Relaxed point defects in GaIn3P4 (P-4m2)

Each is one defect in a periodic cell, named by the atoms that it adds and removes. Nearby atoms may have rearranged, and its site needn't be the most stable one. Unless it was free, the lattice is the bulk crystal's, which may come from another functional.

One interstitial Ga atom (Ga9In24P32, charge +3), relaxed in r2SCAN+rVV10:
65
Lattice="8.1428 8.1428 0 -8.1428 8.1428 0 0 0 11.6084" pbc="T T T"
Ga 0.005 4.068 0.002
Ga -8.141 8.142 0.007
Ga 4.068 8.151 -0.001
Ga 4.071 12.208 0.001
P 2.049 4.103 1.247
P -6.094 8.107 1.248
P -2.017 4.074 1.27
P -2.033 8.133 1.264
P 2.046 8.147 1.274
P 6.121 8.139 1.271
P -2.039 12.22 1.262
P 2.047 12.21 1.271
In 2.031 2.034 2.64
In -1.966 10.178 2.737
In 6.022 10.179 2.749
In -2.03 6.106 2.766
In 2.036 6.116 2.773
In 2.037 10.179 2.779
In -2.033 14.249 2.765
In 2.035 14.238 2.773
P -4.063 6.054 4.25
P 0.004 6.146 4.257
P 4.081 6.153 4.254
P 0.001 10.175 4.304
P 4.069 10.176 4.318
P 0.001 14.201 4.256
P 0.068 2.032 4.362
P -4.137 10.175 4.365
In -0.15 4.21 5.807
In 4.218 4.217 5.803
In -3.923 7.987 5.8
In 7.989 7.994 5.805
In 0.012 8.145 5.798
In 4.058 8.142 5.808
Ga -6.111 10.17 5.806
In 0.014 12.203 5.8
In 4.06 12.208 5.808
P 2.042 4.008 7.235
P -6.101 8.203 7.229
P -1.982 8.138 7.34
P 2.035 8.132 7.3
P -1.98 12.216 7.339
P 2.037 12.221 7.302
P -2.085 4.066 7.352
P 6.056 8.142 7.352
In -2.049 6.106 8.835
In 6.092 6.103 8.836
In -2.029 10.177 8.827
In 2.028 10.176 8.819
In 6.075 10.176 8.843
In 2.016 6.171 8.872
In 2.016 14.177 8.878
In 2.023 2.033 8.961
P -4.074 6.117 10.335
P -0.022 6.093 10.343
P 4.067 6.098 10.335
P -4.042 10.175 10.345
P 0.002 10.178 10.329
P 4.051 10.18 10.34
P -0.023 14.262 10.344
P -0.044 2.032 10.355
Ga -4.057 8.141 11.603
Ga 0.025 8.156 11.604
Ga -4.062 12.214 11.597
Ga 0.023 12.199 11.606

One interstitial In atom (Ga8In25P32, charge +3), relaxed in r2SCAN+rVV10:
65
Lattice="8.1428 8.1428 0 -8.1428 8.1428 0 0 0 11.6084" pbc="T T T"
Ga 0.003 4.068 0.006
Ga 4.073 12.209 0.001
Ga 0.001 16.283 0.006
P 2.049 4.108 1.245
P -6.095 8.105 1.244
P -2.023 4.077 1.265
P -2.027 8.127 1.253
P 6.117 8.134 1.264
P 2.045 8.15 1.269
P -2.03 12.222 1.256
P 2.047 12.208 1.27
In 2.031 2.035 2.629
In -1.921 10.173 2.702
In 5.982 10.176 2.717
In -2.032 6.107 2.763
In 2.037 6.122 2.768
In 2.038 10.179 2.781
In -2.033 14.247 2.763
In 2.035 14.236 2.769
P -4.063 6.048 4.248
P -0.024 2.035 4.308
P 0.002 6.157 4.251
P 4.081 6.161 4.25
P -4.035 10.175 4.297
P 0.011 10.175 4.301
P 4.061 10.176 4.316
P 0.001 14.195 4.253
In -0.17 4.23 5.806
In -3.907 7.972 5.804
In 7.97 7.978 5.809
In 0.014 8.15 5.798
In 4.052 8.147 5.809
In -6.102 10.17 5.796
In 0.016 12.2 5.799
In 4.055 12.205 5.808
In -3.908 12.374 5.8
P 2.037 4.089 7.291
P -6.106 8.115 7.293
P -1.974 8.139 7.346
P 2.033 8.139 7.303
P -1.974 12.217 7.345
P 2.035 12.21 7.303
P -2.095 4.07 7.357
P 6.045 8.141 7.358
In -2.05 6.108 8.84
In 6.092 6.103 8.84
In -2.024 10.179 8.832
In 2.029 10.174 8.818
In 6.072 10.178 8.847
In 2.015 6.208 8.902
In 2.019 14.138 8.904
In 2.023 2.033 8.976
P -4.071 6.111 10.343
P -0.026 6.095 10.35
P 4.069 6.101 10.341
P 0.006 10.179 10.332
P 4.049 10.178 10.343
P -0.023 14.257 10.348
P -0.049 2.033 10.361
P -4.037 10.178 10.351
Ga -4.057 8.14 11.601
Ga 4.071 8.148 11.607
Ga 0.023 8.153 11.601
Ga -4.058 12.216 11.601
Ga 0.023 12.203 11.606

One interstitial In atom (Ga8In25P32, charge +1), relaxed in r2SCAN+rVV10:
65
Lattice="8.1428 8.1428 0 -8.1428 8.1428 0 0 0 11.6084" pbc="T T T"
Ga 0 0.011 0.01
Ga -4.062 8.16 0.016
Ga 0.006 8.153 0.007
Ga 4.084 8.158 0.009
P 2.043 4.241 1.17
P 2.04 12.075 1.17
P -2.031 4.084 1.259
P -6.103 8.156 1.301
P -2.023 8.152 1.28
P 2.046 8.158 1.27
P 6.113 8.155 1.284
P -2.029 12.227 1.263
In 2.035 2.299 2.654
In 2.033 14.016 2.657
In -2.058 2.06 2.78
In -2.023 6.11 2.783
In 6.086 6.108 2.781
In 2.03 6.173 2.81
In 2.028 10.143 2.81
In -2.026 10.197 2.781
P -0.025 2.076 4.299
P -4.046 6.092 4.308
P 0 6.121 4.303
P 4.07 6.113 4.3
In -6.108 8.161 4.319
P -4.045 10.213 4.307
P -0.002 10.189 4.302
P 4.069 10.191 4.299
P -0.025 14.234 4.3
In -0.011 4.104 5.828
In 4.076 4.102 5.831
In 0.052 8.156 5.787
In 4.013 8.152 5.779
In -0.009 12.205 5.826
In 4.076 12.201 5.83
In -3.807 8.147 5.968
In 7.883 8.153 5.972
P -2.038 4.083 7.333
P 2.035 4.084 7.318
P -6.096 8.152 7.299
P 2.037 8.158 7.322
P -2.035 12.229 7.332
P 2.035 12.228 7.317
P -1.862 8.156 7.443
P 5.928 8.155 7.436
In 2.033 2.045 8.822
In -6.112 6.121 8.825
In 2.026 6.119 8.816
In 2.028 10.196 8.816
In -2.045 2.084 8.869
In -2.04 6.086 8.873
In -2.041 10.227 8.872
In -2.047 14.226 8.869
P 0.005 2.044 10.342
P 0.002 6.128 10.334
P 4.058 6.132 10.334
P 0.001 10.178 10.332
P 4.06 10.184 10.335
P 0.003 14.263 10.344
P -4.087 6.123 10.351
P -4.088 10.198 10.351
Ga -4.037 4.07 11.573
Ga -0.018 4.103 11.574
Ga -4.032 12.249 11.575
Ga -0.02 12.202 11.572

One interstitial In atom (Ga8In25P32, charge +2, atomic moments summing to 0.6 μB), relaxed in r2SCAN+rVV10:
65
Lattice="8.1428 8.1428 0 -8.1428 8.1428 0 0 0 11.6084" pbc="T T T"
Ga -0.003 4.077 -0.001
Ga 0.016 12.206 -0.001
Ga 4.071 12.211 -0.001
P 2.042 4.101 1.247
P -6.1 8.11 1.245
P -2.035 4.079 1.255
P -2.028 8.128 1.255
P 2.041 8.148 1.271
P 6.108 8.133 1.253
P -2.029 12.223 1.257
P 2.043 12.207 1.273
In 2.029 2.034 2.653
In -1.936 10.175 2.712
In 6.009 10.177 2.704
In -2.036 6.104 2.762
In 2.034 6.118 2.773
In 6.107 6.109 2.762
In 2.038 10.177 2.787
In 2.034 14.238 2.773
P -0.065 2.033 4.263
P -4.063 6.053 4.257
P -0.003 6.15 4.259
P 4.08 6.156 4.257
P -3.999 10.175 4.269
P 0.013 10.175 4.301
P 4.065 10.177 4.301
P -0.003 14.2 4.259
In 2.031 2.031 5.799
In -0.142 4.201 5.806
In -3.928 7.997 5.805
In 8 8.005 5.808
In 0.014 8.151 5.802
In 4.053 8.156 5.806
In 0.016 12.198 5.803
In 4.053 12.197 5.806
In -3.927 12.352 5.802
P -2.088 4.071 7.35
P 2.047 4.132 7.325
P -6.097 8.075 7.326
P -1.981 8.134 7.346
P 2.035 8.152 7.307
P -1.98 12.221 7.345
P 2.036 12.2 7.309
P 6.054 8.139 7.351
In -2.048 6.104 8.847
In 6.094 6.106 8.849
In -2.029 10.177 8.831
In 2.025 10.175 8.82
In 6.08 10.178 8.842
In 2.026 2.033 8.947
In 2.031 6.201 8.889
In 2.032 14.15 8.891
P -4.072 6.103 10.349
P -0.016 6.104 10.345
P 0 10.178 10.336
P 4.052 10.178 10.34
P -0.016 14.248 10.347
P -0.038 2.035 10.357
P 4.068 6.108 10.35
P -4.044 10.177 10.353
Ga -4.058 8.136 11.604
Ga 0.014 8.147 11.604
Ga 4.07 8.146 11.607
Ga -4.061 12.217 11.606
Ga -0.002 16.278 11.607

P in place of one In atom (Ga8In23P33, charge +2), relaxed in r2SCAN+rVV10:
64
Lattice="8.1428 8.1428 0 -8.1428 8.1428 0 0 0 11.6084" pbc="T T T"
Ga 4.07 8.144 0.003
P -2.005 4.051 1.295
P 2.021 4.053 1.297
P -6.101 8.143 1.258
P -2.018 8.144 1.271
P 2.036 8.143 1.276
P 6.128 8.143 1.263
P -2.006 12.236 1.295
P 2.021 12.234 1.297
In -2.02 6.107 2.78
In 2.021 6.108 2.786
In -6.091 6.154 2.809
In 6.087 6.156 2.811
In -6.09 10.132 2.809
In 6.088 10.131 2.811
In -2.02 10.18 2.78
In 2.023 10.179 2.786
P -4.057 6.093 4.284
P 0.002 6.055 4.307
P 4.065 6.093 4.291
P -4.056 10.191 4.285
P 0.003 10.232 4.306
P 4.066 10.193 4.291
P 0.004 1.812 4.472
P 0.003 14.475 4.473
In -4.104 8.141 5.738
In 4.104 8.143 5.742
P -0.001 0 5.797
In -4.074 4.075 5.796
In -0.003 8.144 5.794
In -4.073 12.21 5.796
In -0.001 4.037 5.867
In -0.001 12.248 5.867
P -6.334 8.143 7.119
P 6.343 8.142 7.12
P -2.053 4.077 7.308
P 2.055 4.078 7.309
P -2.085 8.143 7.29
P 2.085 8.142 7.291
P -2.053 12.21 7.308
P 2.055 12.208 7.31
In -2.001 2.053 8.793
In 1.981 2.053 8.79
In -2.043 6.117 8.815
In 2.027 6.118 8.817
In -2.043 10.169 8.814
In 2.027 10.167 8.816
In -2.001 14.233 8.794
In 1.982 14.234 8.79
P -0.007 2.027 10.333
P -4.094 6.127 10.301
P -0.007 6.11 10.323
P 4.081 6.13 10.307
P -4.093 10.159 10.299
P -0.006 10.177 10.323
P 4.081 10.157 10.306
P -0.006 14.259 10.334
Ga -4.062 4.077 11.605
Ga 0.007 4.078 11.602
Ga -8.132 8.143 11.603
Ga -4.051 8.143 11.599
Ga 0.006 8.144 11.6
Ga -4.063 12.209 11.604
Ga 0.006 12.207 11.603

P in place of one In atom (Ga8In23P33, charge +1, atomic moments summing to 0.5 μB), loosely relaxed in r2SCAN+rVV10:
64
Lattice="8.1428 8.1428 0 -8.1428 8.1428 0 0 0 11.6084" pbc="T T T"
Ga -8.141 8.143 0.001
Ga -4.055 8.144 0.01
P -2.018 4.072 1.285
P 2.031 4.055 1.286
P -6.11 8.143 1.273
P -2.019 8.142 1.287
P 2.044 8.143 1.266
P 6.118 8.143 1.274
P -2.018 12.215 1.285
P 2.031 12.232 1.287
In -6.133 6.14 2.822
In -2.044 6.107 2.802
In 2.014 6.108 2.781
In 6.081 6.12 2.792
In -6.132 10.147 2.821
In -2.044 10.178 2.801
In 2.015 10.179 2.781
In 6.082 10.167 2.792
P -4.086 6.109 4.3
P -0.003 6.066 4.305
P 4.056 6.09 4.284
P -4.085 10.177 4.301
P -0.004 10.221 4.305
P 4.057 10.196 4.284
P -0.055 1.863 4.419
P -0.056 14.423 4.42
In 4.142 8.143 5.737
In -0.009 4.03 5.839
In 4.054 4.067 5.799
P -8.082 8.143 5.76
In -4.143 8.142 5.804
In 0.013 8.143 5.792
In 4.054 12.219 5.799
In -0.009 12.256 5.839
P 6.379 8.144 7.095
P -6.299 8.142 7.243
P -2.054 4.081 7.303
P 2.037 4.061 7.316
P -2.066 8.143 7.289
P 2.106 8.142 7.278
P -2.054 12.206 7.303
P 2.038 12.225 7.316
In -1.977 2.038 8.769
In 2.016 2.031 8.824
In -2.04 6.119 8.816
In 2.04 6.116 8.804
In -2.041 10.167 8.815
In 2.04 10.17 8.804
In -1.977 14.249 8.769
In 2.017 14.254 8.825
P -0.002 2.034 10.341
P -4.075 6.123 10.325
P 0.005 6.114 10.318
P 4.101 6.129 10.292
P -4.076 10.164 10.324
P 0.005 10.172 10.317
P 4.1 10.157 10.291
P -0.002 14.252 10.341
Ga -4.051 4.073 11.594
Ga 0.006 4.085 11.605
Ga 0.005 8.143 11.603
Ga 4.083 8.143 11.597
Ga -4.051 12.213 11.594
Ga 0.006 12.201 11.605

Ga in place of one P atom (Ga9In24P31, charge -2), relaxed in r2SCAN+rVV10:
64
Lattice="8.1428 8.1428 0 -8.1428 8.1428 0 0 0 11.6084" pbc="T T T"
Ga -4.056 8.159 0.006
Ga -4.056 12.21 0.007
P -2.03 4.111 1.285
P 2.074 4.11 1.302
P -6.071 8.111 1.301
P -2.011 8.148 1.281
P 6.113 8.11 1.286
P 2.049 8.151 1.27
P -2.013 12.214 1.282
P 2.048 12.212 1.268
In -2.022 2.039 2.75
In 2.036 2.04 2.768
In -6.092 6.097 2.799
In -2.06 6.109 2.8
In 2.05 6.122 2.8
In 6.086 6.111 2.8
In -2.044 10.18 2.797
In 2.042 10.182 2.785
P 0.004 2.04 4.29
P -4.073 6.116 4.306
P 0 6.118 4.287
P 4.071 6.104 4.304
P -4.073 10.182 4.301
P 0.006 10.183 4.296
P 4.086 10.182 4.277
P 0.003 14.249 4.288
In -0.005 4.082 5.813
In 4.057 4.081 5.808
In -4.085 8.14 5.807
In -0.011 8.142 5.807
In 4.06 8.142 5.782
In 8.14 8.142 5.814
In -0.012 12.224 5.808
In 4.06 12.221 5.785
P -2.068 4.081 7.274
P 2.049 4.071 7.294
P 6.073 8.14 7.273
P -6.092 8.156 7.293
P -2.041 8.151 7.312
P 2.033 8.151 7.3
P -2.043 12.216 7.311
P 2.032 12.218 7.301
In -2.001 2.039 8.816
In -6.124 6.128 8.809
In -2.034 6.094 8.813
In 2.017 6.099 8.808
In 6.112 6.13 8.814
In -2.05 10.184 8.828
In 2.011 10.184 8.818
In 1.95 2.043 8.866
P -4.075 6.114 10.327
P 4.067 6.11 10.324
P -0.004 6.152 10.344
P -4.059 10.185 10.325
P -0.011 10.179 10.329
P 4.036 10.182 10.299
P -0.001 14.209 10.346
Ga -0.05 2.037 10.384
Ga -4.052 4.06 11.599
Ga 0.029 4.076 11.578
Ga -8.113 8.143 11.578
Ga 0.014 8.163 11.597
Ga 4.091 8.16 11.599
Ga 0.012 12.196 11.597

Ga in place of one P atom (Ga9In24P31, charge -1, atomic moments summing to 0.6 μB), relaxed in r2SCAN+rVV10:
64
Lattice="8.1428 8.1428 0 -8.1428 8.1428 0 0 0 11.6084" pbc="T T T"
Ga -4.065 4.083 0.018
Ga 4.085 8.137 0.016
Ga 0.009 8.178 0.001
Ga 0.004 12.182 0.001
P -2.05 4.121 1.305
P 2.032 4.097 1.263
P -6.112 8.126 1.263
P 2.044 8.149 1.281
P 6.097 8.101 1.308
P -2.026 8.153 1.275
P -2.028 12.208 1.279
P 2.038 12.211 1.284
In -2.021 2.04 2.756
In 2.023 2.039 2.753
In -6.105 6.111 2.792
In -2.054 6.129 2.811
In 2.039 6.11 2.794
In 6.09 6.091 2.811
In -2.043 10.179 2.796
In 2.05 10.18 2.802
P 0.005 2.039 4.285
P -4.075 6.114 4.305
P 0.002 6.119 4.296
P 4.07 6.107 4.306
P -4.083 10.182 4.279
P 0.006 10.183 4.294
P 4.099 10.184 4.292
P 0.003 14.245 4.296
In -4.067 4.075 5.8
In 0.024 4.077 5.801
In 4.07 4.072 5.792
In -8.122 8.144 5.801
In -4.073 8.149 5.793
In 0.008 8.149 5.809
In 4.077 8.149 5.799
In 0.008 12.216 5.809
P -2.021 4.092 7.3
P 2.067 4.08 7.285
P -6.078 8.141 7.284
P 6.12 8.131 7.302
P -2.033 8.156 7.297
P 2.051 8.15 7.31
P -2.033 12.21 7.297
P 2.05 12.218 7.311
In 1.984 2.039 8.814
In -6.119 6.126 8.813
In -2.043 6.128 8.818
In 2.023 6.099 8.81
In -2.038 10.183 8.818
In 2.032 10.184 8.819
In 6.064 10.185 8.798
In -2.041 14.238 8.819
P -4.078 6.115 10.333
P 4.064 6.109 10.329
P -0.008 6.184 10.332
P -4.062 10.186 10.309
P 0.003 10.181 10.327
P 4.055 10.182 10.348
P -0.007 14.179 10.335
Ga 0.022 2.039 10.403
Ga -0.049 4.139 11.559
Ga -4.07 8.165 11.604
Ga -4.07 12.206 11.604
Ga -0.049 16.227 11.559

In in place of one P atom (Ga8In25P31, charge -2), loosely relaxed in r2SCAN+rVV10:
64
Lattice="8.1428 8.1428 0 -8.1428 8.1428 0 0 0 11.6084" pbc="T T T"
Ga 0.038 4.194 0.023
Ga -4.048 8.155 0.012
Ga -4.055 12.212 0.012
Ga 0.044 16.168 0.032
P -2.039 4.128 1.299
P 2.086 4.13 1.324
P -6.049 8.091 1.327
P 6.105 8.092 1.301
P -2.007 8.15 1.286
P 2.054 8.154 1.275
P -2.013 12.213 1.286
P 2.049 12.211 1.27
In -2.017 2.039 2.741
In 2.035 2.041 2.767
In -2.065 6.118 2.812
In 2.052 6.138 2.815
In 6.078 6.101 2.812
In -2.042 10.181 2.799
In 2.044 10.184 2.787
In 2.055 14.224 2.816
P 0.004 2.042 4.285
P -4.072 6.118 4.309
P -0.001 6.12 4.292
P 4.069 6.102 4.307
P -4.07 10.182 4.3
P 0.008 10.182 4.297
P 4.089 10.182 4.27
P -0.001 14.246 4.292
In -0.001 0.002 5.808
In -0.003 4.08 5.809
In 4.067 4.084 5.8
In -4.075 8.137 5.798
In -0.013 8.144 5.811
In 4.047 8.139 5.768
In -0.014 12.222 5.809
In 4.045 12.223 5.772
P -2.083 4.109 7.244
P 6.062 8.111 7.244
P 2.061 4.095 7.273
P -6.08 8.13 7.273
P -2.042 8.152 7.314
P 2.032 8.153 7.297
P -2.042 12.214 7.312
P 2.029 12.214 7.301
In 6.025 10.18 8.722
In -6.12 6.121 8.812
In -2.034 6.096 8.816
In 2.023 6.106 8.809
In 6.108 6.126 8.818
In -6.094 10.185 8.79
In -2.047 10.184 8.827
In 1.992 10.182 8.817
P -4.072 6.114 10.329
P 4.068 6.109 10.328
P 0 6.204 10.342
P -4.039 10.183 10.333
P -0.019 10.181 10.329
P 4.007 10.183 10.302
P -0.001 14.163 10.344
In -0.067 2.036 10.392
Ga -4.052 4.063 11.599
Ga 0.019 8.19 11.607
Ga 4.093 8.159 11.6
Ga 0.011 12.173 11.604

In in place of one P atom (Ga8In25P31, charge -1, atomic moments summing to 0.6 μB), loosely relaxed in r2SCAN+rVV10:
64
Lattice="8.1428 8.1428 0 -8.1428 8.1428 0 0 0 11.6084" pbc="T T T"
Ga -4.063 4.088 0.02
Ga -0.046 4.256 0.007
Ga 4.084 8.134 0.02
Ga -4.064 8.162 0
Ga 0.012 8.204 0.01
Ga -4.065 12.208 0.001
Ga 0.005 12.163 0.01
Ga -0.048 16.112 0.006
P -2.059 4.142 1.326
P 2.042 4.113 1.28
P -6.102 8.107 1.278
P 6.085 8.082 1.329
P -2.023 8.155 1.281
P 2.045 8.155 1.287
P -2.027 12.207 1.285
P 2.04 12.21 1.285
In 2.021 2.039 2.75
In -2.013 2.041 2.751
In -2.06 6.143 2.828
In 2.039 6.122 2.804
In -2.04 10.179 2.8
In 2.053 10.184 2.806
In -2.062 14.221 2.827
In 2.041 14.242 2.803
P 0.007 2.041 4.284
P -4.078 6.115 4.307
P 0.002 6.122 4.3
P 4.064 6.105 4.307
P -4.084 10.182 4.275
P 0.009 10.182 4.297
P 4.105 10.184 4.285
P 0.002 14.243 4.298
In -4.077 4.078 5.788
In 0.025 4.077 5.8
In -8.117 8.146 5.796
In -4.061 8.146 5.782
In 0.009 8.15 5.812
In 4.068 8.144 5.783
In -4.063 12.217 5.782
In 0.01 12.215 5.811
P -2.036 4.11 7.279
P 2.08 4.102 7.264
P -6.062 8.12 7.261
P 6.108 8.106 7.276
P -2.032 8.158 7.297
P 2.053 8.151 7.307
P -2.032 12.206 7.295
P 2.051 12.213 7.311
In -6.058 10.182 8.744
In 5.943 10.179 8.712
In -6.113 6.122 8.811
In -2.045 6.13 8.819
In 2.028 6.102 8.81
In -2.028 10.182 8.818
In 2.015 10.18 8.819
In -2.044 14.232 8.818
P -4.076 6.116 10.334
P 4.065 6.109 10.331
P -0.006 6.235 10.328
P -4.035 10.185 10.317
P 0 10.184 10.33
P -0.004 14.132 10.328
In -0.006 2.042 10.404
P 4.024 10.182 10.355

P in place of one Ga atom (Ga15In48P65, charge +2), relaxed in r2SCAN+rVV10:
128
Lattice="-16.2856 0 0 0 -16.2856 0 -8.1428 -8.1428 11.6084" pbc="T T T"
Ga -12.207 -12.206 0
Ga -8.147 -12.214 0
Ga -16.291 -8.146 0.013
Ga -12.215 -8.146 -0.001
Ga -8.148 -8.147 -0.001
Ga -4.083 -8.147 0
Ga -12.208 -4.088 0.001
Ga -8.148 -4.081 -0.001
Ga -4.089 -4.088 0
P -0.006 -0.003 -0.001
Ga -16.291 -12.205 0.07
Ga -16.292 -4.086 0.071
P -14.391 -16.285 1.222
P -1.908 -16.284 1.224
P -10.206 -16.282 1.275
P -6.086 -16.282 1.273
P -14.245 -12.206 1.278
P -10.183 -12.216 1.275
P -6.113 -12.215 1.275
P -2.053 -12.204 1.278
P -14.252 -8.14 1.271
P -10.185 -8.139 1.273
P -6.114 -8.139 1.273
P -2.046 -8.14 1.271
P -14.245 -4.074 1.281
P -10.183 -4.062 1.275
P -6.114 -4.063 1.276
P -2.055 -4.076 1.281
In -14.291 -14.205 2.811
In -10.175 -14.243 2.79
In -6.107 -14.243 2.789
In -1.992 -14.203 2.813
In -14.25 -10.158 2.803
In -10.175 -10.173 2.783
In -6.107 -10.173 2.783
In -2.034 -10.158 2.804
In -14.251 -6.12 2.803
In -10.175 -6.104 2.782
In -6.108 -6.104 2.783
In -2.035 -6.12 2.804
In -14.29 -2.073 2.813
In -1.994 -2.076 2.814
In -10.175 -2.033 2.789
In -6.107 -2.033 2.788
P -16.286 -18.323 4.337
P -12.226 -18.305 4.279
P -8.141 -18.316 4.296
P -4.06 -18.306 4.278
P -16.285 -14.25 4.337
P -12.226 -14.265 4.279
P -8.141 -14.251 4.298
P -4.058 -14.265 4.277
P -16.286 -10.18 4.299
P -12.208 -10.187 4.291
P -8.143 -10.188 4.289
P -4.077 -10.187 4.292
P -16.286 -6.106 4.3
P -12.208 -6.099 4.29
P -8.143 -6.094 4.289
P -4.078 -6.1 4.292
In -16.288 -16.286 5.844
In -12.215 -16.283 5.81
In -8.143 -16.283 5.804
In -4.072 -16.283 5.807
In -16.288 -12.192 5.827
In -12.215 -12.213 5.803
In -8.143 -12.211 5.8
In -4.074 -12.214 5.804
In -20.336 -8.142 5.78
In -16.287 -8.142 5.803
In -12.237 -8.142 5.779
In -8.144 -8.14 5.762
In -16.288 -4.092 5.828
In -12.217 -4.072 5.803
In -8.143 -4.068 5.797
In -4.072 -4.071 5.805
P -18.332 -20.351 7.317
P -14.245 -20.352 7.316
P -10.165 -20.368 7.328
P -6.126 -20.368 7.329
P -18.336 -16.286 7.318
P -14.242 -16.286 7.318
P -10.178 -16.284 7.312
P -6.112 -16.284 7.31
P -18.332 -12.221 7.316
P -14.245 -12.221 7.315
P -10.165 -12.201 7.331
P -6.125 -12.201 7.331
P -18.325 -8.144 7.308
P -14.252 -8.144 7.307
P -10.182 -8.142 7.269
P -6.109 -8.142 7.269
In -22.348 -22.433 8.794
In -18.303 -22.392 8.803
In -14.265 -22.394 8.803
In -10.218 -22.433 8.793
In -22.388 -18.317 8.817
In -18.318 -18.318 8.825
In -14.249 -18.318 8.824
In -10.178 -18.317 8.818
In -18.318 -14.251 8.824
In -14.249 -14.251 8.824
In -22.389 -14.249 8.818
In -10.178 -14.249 8.819
In -18.304 -10.177 8.803
In -14.265 -10.177 8.804
In -22.347 -10.135 8.795
In -10.22 -10.135 8.795
P -20.349 -22.386 10.328
P -16.285 -22.394 10.335
P -12.218 -22.386 10.325
P -20.36 -18.325 10.332
P -16.283 -18.326 10.334
P -12.207 -18.325 10.332
P -8.141 -18.349 10.332
P -20.36 -14.255 10.333
P -16.284 -14.255 10.334
P -12.208 -14.256 10.332
P -8.141 -14.228 10.334
P -20.349 -10.194 10.33
P -16.285 -10.188 10.336
P -12.22 -10.196 10.327
P -8.142 -22.532 10.383
P -8.142 -10.051 10.383
Ga -20.348 -8.146 11.537
Ga -12.23 -8.147 11.535
Ga -12.232 -20.35 11.606
Ga -16.29 -8.147 11.595
